Relaxed structures: amorphous Si66B34 oxynitride with 13% N

A learned potential made each cell by melting and quenching, and DFT then relaxed it at 0 K.

A cell of the glass, with its volume free (B12N8O54Si24), relaxed in r2SCAN+rVV10:
98
Lattice="11.0602 0 0 0 11.0602 0 0 0 11.0602" pbc="T T T"
Si 4.328 7.626 0.066
Si 2.292 5.537 0.426
O 5.404 6.421 0.406
N 10.9 0.218 0.467
Si 1.089 10.063 0.46
O 6.988 1.558 0.556
O 3.582 4.54 0.678
O 4.276 8.553 1.394
Si 4.829 5.276 1.466
B 10.441 0.816 1.693
Si 7.532 0.852 1.902
O 9.128 1.076 1.894
O 5.943 4.212 1.945
O 1.714 5.815 1.919
O 1.611 9.829 1.946
O 7.223 10.31 2.078
O 0.287 1.22 2.617
N 4.04 6.197 2.749
Si 4.348 7.902 2.888
O 8.418 4.105 2.971
B 2.594 5.85 2.964
Si 6.866 3.551 3.124
N 6.837 1.786 3.169
Si 2.186 9.831 3.428
O 5.746 8.426 3.488
Si 6.983 9.47 3.475
O 2.983 0.176 3.708
O 3.135 8.558 3.725
O 8.219 8.474 3.84
B 0.245 1.396 3.959
O 10.81 4.846 4.044
O 2.097 5.558 4.188
Si 9.252 4.5 4.336
B 6.734 1.037 4.418
O 0.901 9.641 4.374
O 1.317 2.098 4.468
O 6.34 4.164 4.535
O 6.735 10.716 4.512
O 10.366 0.787 4.74
B 0.86 5.267 4.736
Si 2.665 1.291 4.848
N 8.367 5.802 5.137
Si 8.666 7.522 5.105
O 3.81 2.362 5.243
O 9.127 3.12 5.238
O 10.27 7.765 5.24
O 6.726 1.749 5.584
Si 0.361 8.838 5.658
Si 6.986 4.959 5.824
O 0.838 5.471 6.083
O 2.348 0.403 6.167
Si 8.044 2.417 6.268
O 1.572 7.989 6.32
O 7.889 8.246 6.345
Si 10.328 0.614 6.363
O 5.79 5.881 6.409
B 4.237 2.697 6.529
B 4.53 5.345 6.613
O 3.467 6.183 6.646
N 10.826 10.045 6.733
O 4.427 3.998 6.841
Si 1.895 6.491 6.831
O 7.435 3.8 6.931
N 8.758 0.98 6.987
O 0.149 1.815 6.989
Si 2.954 0.584 7.637
N 4.307 1.659 7.558
B 8.246 8.243 7.659
O 6.411 0.033 8
B 10.867 9.746 8.132
O 8.528 7.013 8.217
O 3.294 10.151 8.162
Si 8.007 11.045 8.208
O 1.186 3.762 8.315
O 8.385 9.446 8.313
Si 0.697 2.246 8.435
O 1.538 6.315 8.399
Si 5.435 1.133 8.708
O 1.948 1.266 8.71
O 11.053 8.509 8.657
O 10.142 5.333 8.756
Si 0.678 5.104 9.031
B 9.484 6.502 9.046
O 10.699 10.796 8.972
O 6.468 2.158 9.426
O 10.671 2.172 9.645
Si 3.741 10.068 9.724
N 8.399 0.665 9.794
O 4.672 0.326 9.916
O 4.571 8.682 9.93
B 10.795 8.167 9.988
Si 10.089 0.71 10.099
O 9.894 7.173 10.182
B 7.322 1.496 10.307
O 1.082 4.99 10.597
O 2.42 10.229 10.626
O 2.896 6.907 10.851
O 0.335 8.713 11.052

A cell of the glass, with its volume free (B12N8O54Si24), relaxed in r2SCAN+rVV10:
98
Lattice="11.1767 0 0 0 11.1767 0 0 0 11.1767" pbc="T T T"
Si 2.913 4.203 0.037
B 0.187 4.998 0.072
O 10.755 0.877 0.347
O 3.736 2.838 0.252
O 9.239 8.265 0.593
O 4.926 9.726 0.575
Si 4.342 1.472 0.769
O 6.704 7.769 0.794
Si 5.154 8.146 0.82
O 5.915 1.458 1.134
O 7.835 4.6 1.096
O 8.475 1.662 1.236
O 3.06 5.144 1.361
O 0.175 5.019 1.634
Si 10.013 1.301 1.741
Si 7.19 1.207 2.047
O 3.581 0.984 2.102
Si 9.503 7.816 2.147
B 8.007 5.28 2.259
O 8.82 6.373 2.344
O 4.489 7.998 2.378
O 9.811 11.021 2.522
O 7.419 10.871 2.63
N 10.596 2.475 2.676
B 0.068 5.922 2.727
N 11.109 7.399 2.735
B 8.689 10.298 2.74
Si 0.47 3.657 2.809
Si 3.358 4.513 2.847
N 2.145 3.24 2.987
N 4.834 3.875 3.043
B 3.471 8.467 2.986
O 8.803 8.961 3.052
Si 2.756 1.688 3.306
O 7.404 4.878 3.406
O 7.054 2.155 3.455
O 1.573 0.564 3.553
N 2.392 8.973 3.572
Si 6.24 3.82 3.767
N 0.273 5.061 3.86
O 2.909 5.726 3.885
Si 0.814 8.155 3.999
Si 1.715 10.42 4.438
O 0.31 9.589 4.606
O 3.68 1.636 4.669
Si 1.571 5.581 4.822
Si 7.421 2.1 5.131
O 1.17 7.125 5.193
O 8.993 2.258 5.395
O 6.523 3.438 5.353
O 6.831 0.786 5.829
O 2.498 10.811 5.795
O 1.897 4.604 6.038
Si 3.27 1.058 6.133
O 11.054 2.947 6.295
B 9.716 2.786 6.448
O 2.271 2.087 6.864
Si 1.307 3.385 6.921
O 4.545 0.792 7.092
N 8.676 9.089 7.137
B 9.941 9.032 7.245
Si 6.154 0.725 7.326
O 6.219 8.098 7.42
O 3.89 8.731 7.401
O 0.055 8.999 7.428
O 9.077 3.132 7.602
B 4.93 7.856 7.736
Si 7.311 9.114 8.065
O 6.578 10.568 8.086
O 6.741 1.972 8.181
O 1.298 4.027 8.403
O 4.634 6.728 8.436
B 3.428 9.487 8.435
O 2.198 10.061 8.507
Si 8.135 2.549 8.795
Si 0.686 9.633 8.828
O 10.95 10.889 9.173
O 0.299 2.209 9.37
O 8.98 1.37 9.525
O 2.222 7.033 9.492
O 4.285 9.582 9.506
B 0.932 3.397 9.567
Si 3.712 6.461 9.721
O 7.58 8.769 9.657
O 7.78 3.75 9.799
Si 10.518 1.058 9.951
O 3.746 4.896 10.003
O 0.511 8.532 9.985
B 1.025 7.256 10.146
O 8.175 6.302 10.305
B 4.422 10.335 10.628
O 4.102 0.464 10.682
N 1.272 4.004 10.839
O 10.088 4.49 10.794
Si 8.516 4.787 10.795
O 0.348 6.392 10.901
Si 7.953 7.788 10.877
O 4.295 7.232 11.036

A cell of the glass, with its volume free (B12N8O54Si24), relaxed in r2SCAN+rVV10:
98
Lattice="10.983 0 0 0 10.983 0 0 0 10.983" pbc="T T T"
O 1.995 6.338 0.025
B 0.98 7.29 0.063
Si 3.586 6.473 0.178
O 10.168 9.934 0.3
O 4.206 1.184 0.377
O 4.269 5.078 0.589
O 1.901 2.295 0.822
O 8.739 7.802 0.769
Si 7.292 7.12 0.953
O 6.268 8.389 0.961
Si 4.753 8.96 0.997
N 6.455 3.977 1.15
B 4.984 4.099 1.222
N 0.391 7.672 1.329
O 3.819 7.661 1.263
Si 9.977 8.699 1.3
Si 3.353 1.938 1.55
O 4.252 3.211 1.948
O 10.506 5.561 2.132
O 4.514 10.091 2.104
B 0.487 6.52 2.245
O 7.335 6.24 2.323
Si 7.194 4.618 2.568
O 9.637 9.481 2.67
O 8.646 3.949 2.88
N 3.191 1.005 3.016
B 3.883 10.71 3.148
O 1.484 6.317 3.169
Si 9.98 4.716 3.442
O 6.21 4.503 3.845
O 8.235 0.566 4.007
O 0.192 3.755 3.982
Si 9.261 10.264 4.011
B 2.552 1.662 4.176
O 2.591 3.039 4.306
O 3.982 10.077 4.347
B 1.717 6.641 4.478
N 9.633 5.809 4.635
O 10.605 10.81 4.694
O 1.909 7.964 4.785
O 6.597 2.421 4.908
B 6.108 3.707 4.937
O 8.539 9.109 4.85
Si 1.408 3.928 5.041
O 1.902 0.94 5.142
Si 7.959 1.625 5.222
B 8.856 6.388 5.447
O 9.205 2.687 5.541
N 1.741 5.589 5.504
O 6.063 8.957 5.654
Si 4.687 9.803 5.75
Si 0.649 0.226 5.865
O 5.515 4.246 6.04
Si 7.596 8.662 6.049
Si 2.1 8.562 6.292
O 4.968 0.293 6.377
N 8.087 7.044 6.361
O 1.121 3.223 6.498
O 1.212 9.867 6.546
O 3.649 8.915 6.614
N 8.137 0.984 6.827
B 1.626 6.023 6.921
O 10.851 1.086 7.026
Si 9.511 2.029 7.033
O 1.608 7.355 7.246
O 8.024 9.381 7.422
Si 5.066 3.796 7.524
O 3.486 3.557 7.56
Si 5.217 0.851 7.874
O 5.74 2.377 7.887
Si 1.908 3.614 7.874
O 1.526 5.188 8.01
Si 8.261 6.779 8.055
Si 7.811 10.845 8.052
O 9.35 3.007 8.315
O 8.494 5.188 8.255
O 6.761 7.285 8.496
O 5.549 4.897 8.593
O 6.298 10.9 8.596
O 9.532 7.522 8.69
O 3.896 0.667 8.752
O 10.646 9.665 8.806
B 8.579 3.995 8.908
B 10.572 8.32 9.097
O 1.606 2.731 9.183
O 8.67 0.162 9.371
Si 5.846 6.286 9.382
O 4.405 6.902 9.801
O 0.561 7.775 9.863
Si 10.132 10.753 9.916
O 7.914 3.764 10.107
O 10.786 1.221 10.234
Si 3.676 0.116 10.252
O 2.059 0.189 10.315
Si 1.34 1.664 10.393
O 4.319 9.657 10.565
N 6.905 5.972 10.697
B 7.124 4.541 10.936

A cell of the glass, with its volume free (B12N8O54Si24), relaxed in r2SCAN+rVV10:
98
Lattice="11.4469 0 0 0 11.4469 0 0 0 11.4469" pbc="T T T"
O 9.634 4.795 0.062
Si 7.299 1.416 0.159
O 7.69 11.352 0.335
O 1.439 7.908 0.388
O 8.495 2.426 0.521
O 2.269 1.919 0.575
Si 2.238 0.263 0.659
O 11.091 2.746 0.82
O 5.997 2 0.917
N 6.277 4.394 1.329
O 3.27 6.282 1.259
O 7.575 6.408 1.275
Si 8.783 7.558 1.396
O 3.512 11.007 1.357
Si 0.909 2.043 1.501
N 8.117 8.986 1.624
N 0.821 0.296 1.651
Si 8.225 10.57 1.729
B 6.277 3.036 1.8
Si 2.234 7.457 1.754
B 7.149 5.365 1.994
O 9.703 11.218 2.049
O 3.155 8.626 2.364
O 9.874 7.034 2.504
Si 11.151 10.857 2.65
Si 3.671 10.111 2.703
O 1.265 2.984 2.774
O 1.12 6.98 2.818
O 11.344 9.249 2.878
O 7.259 11.214 2.897
O 6.648 2.714 3.086
Si 11.139 7.662 3.245
O 5.175 10.094 3.247
O 7.577 5.152 3.287
B 2.319 3.278 3.542
B 6.326 10.696 3.703
O 3.452 2.478 3.822
O 2.708 10.744 3.848
O 11.343 0.015 4.143
Si 6.816 3.979 4.097
O 2.502 4.463 4.281
O 5.288 4.51 4.326
Si 3.933 3.775 4.758
O 10.844 7.272 4.806
B 0.402 0.94 4.974
O 11.289 2.202 4.976
O 6.53 10.782 5.074
Si 2.71 10.927 5.444
O 7.583 3.63 5.482
O 11.236 4.796 5.782
N 1.502 0.615 5.889
Si 10.41 6.218 5.938
O 4.141 0.121 5.974
O 8.813 5.838 6.099
O 2.654 9.431 6.123
Si 11.431 3.247 6.198
O 4.108 3.494 6.333
Si 5.557 10.832 6.336
Si 7.782 4.722 6.703
B 1.736 1.478 7.042
O 1.346 2.801 6.999
O 6.215 5.121 7.025
O 5.16 9.388 6.959
O 10.247 2.859 7.238
O 10.843 6.933 7.337
Si 3.627 8.996 7.358
O 6.282 0.253 7.53
Si 5 4.139 7.519
O 3.622 7.455 7.76
O 1.685 5.768 7.971
O 2.302 0.986 8.193
N 8.276 4.196 8.264
N 5.585 2.802 8.423
O 4.1 4.991 8.514
Si 0.231 6.222 8.509
Si 9.872 3.655 8.576
Si 3.082 6.213 8.646
O 3.109 9.865 8.624
Si 5.678 1.132 8.71
O 10.897 4.866 8.92
Si 2.952 11.354 9.205
O 4.471 0.462 9.503
B 6.399 3.047 9.545
B 7.728 4.887 9.459
O 0.501 7.222 9.762
O 6.822 1.656 9.948
O 9.926 2.707 9.878
O 8.349 6.008 9.889
N 6.715 4.236 10.235
N 2.821 6.579 10.312
B 1.559 7.258 10.64
O 2.136 11.192 10.575
B 9.209 6.008 10.962
O 4.89 5.566 11.082
Si 9.81 3.197 11.427
B 5.928 4.774 11.407
B 3.68 6.141 11.402
O 9.594 7.199 11.445

A cell of the glass, with its volume free (B14N8O57Si24), relaxed in r2SCAN+rVV10:
103
Lattice="11.3433 0 0 0 11.3433 0 0 0 11.3433" pbc="T T T"
O 4.459 9.145 0.115
O 6.331 7.259 0.321
B 7.838 10.466 0.257
O 11.162 0.047 0.366
B 6.068 3.597 0.43
O 6.536 4.939 0.499
O 9.187 9.826 0.507
Si 0.638 7.397 0.625
O 6.848 9.767 0.796
Si 5.729 8.578 0.998
O 8.801 1.988 1.27
O 10.692 6.673 1.289
B 0.511 0.638 1.391
O 10.286 4.102 1.624
O 1.687 0.071 1.765
O 5.821 3.098 1.757
O 1.722 7.846 1.766
O 0.011 1.736 1.998
O 3.164 3.416 1.975
O 1.316 5.158 1.97
B 9.416 9.921 1.976
Si 9.991 2.61 2.142
Si 11.081 5.377 2.199
N 4.269 0.918 2.266
Si 4.504 2.669 2.53
O 3.916 5.769 2.452
O 10.34 9.113 2.465
N 5.325 8.331 2.639
O 8.761 10.884 2.575
B 5.509 0.487 2.68
Si 2.756 0.373 2.93
Si 2.635 4.747 2.864
N 6.642 0.332 3.229
B 1.867 7.941 3.153
Si 4.4 7.02 3.354
B 7.978 0.179 3.55
O 9.559 2.691 3.681
O 10.708 5.774 3.709
O 3.018 7.708 3.822
B 5.942 9.025 3.794
O 2.975 10.39 3.83
O 2.28 1.535 3.951
O 0.842 8.253 3.987
O 7.296 8.879 3.951
Si 10.714 8.812 4.057
O 4.58 2.799 4.159
B 9.605 6.319 4.297
N 2.271 4.628 4.421
O 8.515 5.508 4.501
B 8.836 2.149 4.711
O 5.251 6.528 4.658
N 9.565 7.712 4.686
N 8.641 0.702 4.761
O 5.237 9.611 4.819
O 10.655 10.209 4.863
Si 3.405 2.056 5.053
Si 3.875 10.416 5.202
Si 8.112 8.422 5.296
O 4.069 0.646 5.61
O 8.311 3.003 5.618
B 1.888 4.04 5.59
Si 9.478 10.938 5.75
Si 8.305 4.606 5.84
Si 6.035 6.344 6.055
O 2.633 2.935 6.16
O 7.198 7.47 6.192
O 8.481 9.725 6.171
O 0.725 4.383 6.328
O 6.787 4.932 6.301
O 3.201 9.667 6.454
O 9.53 5.103 6.827
O 10.132 0.175 7.1
Si 10.847 4.253 7.322
O 5.054 6.56 7.317
O 10.171 2.769 7.523
Si 2.386 9.619 7.837
O 1.145 10.629 7.799
O 1.828 8.104 8.055
Si 11.137 11.297 8.333
O 2.02 5.794 8.517
B 2.496 7.078 8.679
Si 5.228 6.981 8.857
O 0.167 1.317 9.138
Si 10.557 2.642 9.102
N 11.289 4.237 9.081
O 5.706 8.558 9.137
O 3.339 10.011 9.12
O 10.386 10.324 9.431
N 3.655 7.318 9.495
O 6.108 5.925 9.708
Si 1.237 5.117 9.759
Si 4.253 8.903 9.869
O 9.312 2.368 10.079
O 2.214 4.031 10.592
O 1.079 6.363 10.793
O 7.854 0.272 10.93
O 6.84 2.712 10.963
O 4.651 3.642 11.004
B 3.425 3.834 10.979
Si 10.672 10.059 10.977
Si 8.176 1.887 11.13
B 6.33 6.01 11.079
O 0.2 8.754 11.185
